Relaxed crystal structures

SbBr3 (P63/mmc), relaxed in HSE06+D3:
{"group": "P6_3/mmc", "cell": {"a": 9.391, "c": 3.759}, "sites": [["Sb", "2c", "1/3", "2/3", 0.25], ["Br", "6h", 0.7961, 0.5922, 0.25]]}

YCl3 (P63/mmc), relaxed in HSE06+D3:
{"group": "P6_3/mmc", "cell": {"a": 8.914, "c": 3.583}, "sites": [["Y", "2c", "1/3", "2/3", 0.25], ["Cl", "6h", 0.7926, 0.5852, 0.25]]}

SbCl3 (P63/mmc), relaxed in HSE06+D3:
{"group": "P6_3/mmc", "cell": {"a": 8.888, "c": 3.613}, "sites": [["Sb", "2c", "1/3", "2/3", 0.25], ["Cl", "6h", 0.7946, 0.5892, 0.25]]}

AlH3 (P63/mmc), relaxed in HSE06+D3:
{"group": "P6_3/mmc", "cell": {"a": 6.085, "c": 2.376}, "sites": [["Al", "2c", "1/3", "2/3", 0.25], ["H", "6h", 0.7884, 0.5768, 0.25]]}

ScCl3 (P63/mmc), relaxed in HSE06+D3:
{"group": "P6_3/mmc", "cell": {"a": 8.89, "c": 3.318}, "sites": [["Sc", "2c", "1/3", "2/3", 0.25], ["Cl", "6h", 0.7876, 0.5752, 0.25]]}

InCl3 (P63/mmc), relaxed in HSE06+D3:
{"group": "P6_3/mmc", "cell": {"a": 8.919, "c": 3.396}, "sites": [["In", "2c", "1/3", "2/3", 0.25], ["Cl", "6h", 0.7894, 0.5788, 0.25]]}

ScBr3 (P63/mmc), relaxed in HSE06+D3:
{"group": "P6_3/mmc", "cell": {"a": 9.385, "c": 3.487}, "sites": [["Sc", "2c", "1/3", "2/3", 0.25], ["Br", "6h", 0.7896, 0.5792, 0.25]]}

LuCl3 (P63/mmc), relaxed in HSE06+D3:
{"group": "P6_3/mmc", "cell": {"a": 8.935, "c": 3.494}, "sites": [["Lu", "2c", "1/3", "2/3", 0.25], ["Cl", "6h", 0.7912, 0.5824, 0.25]]}
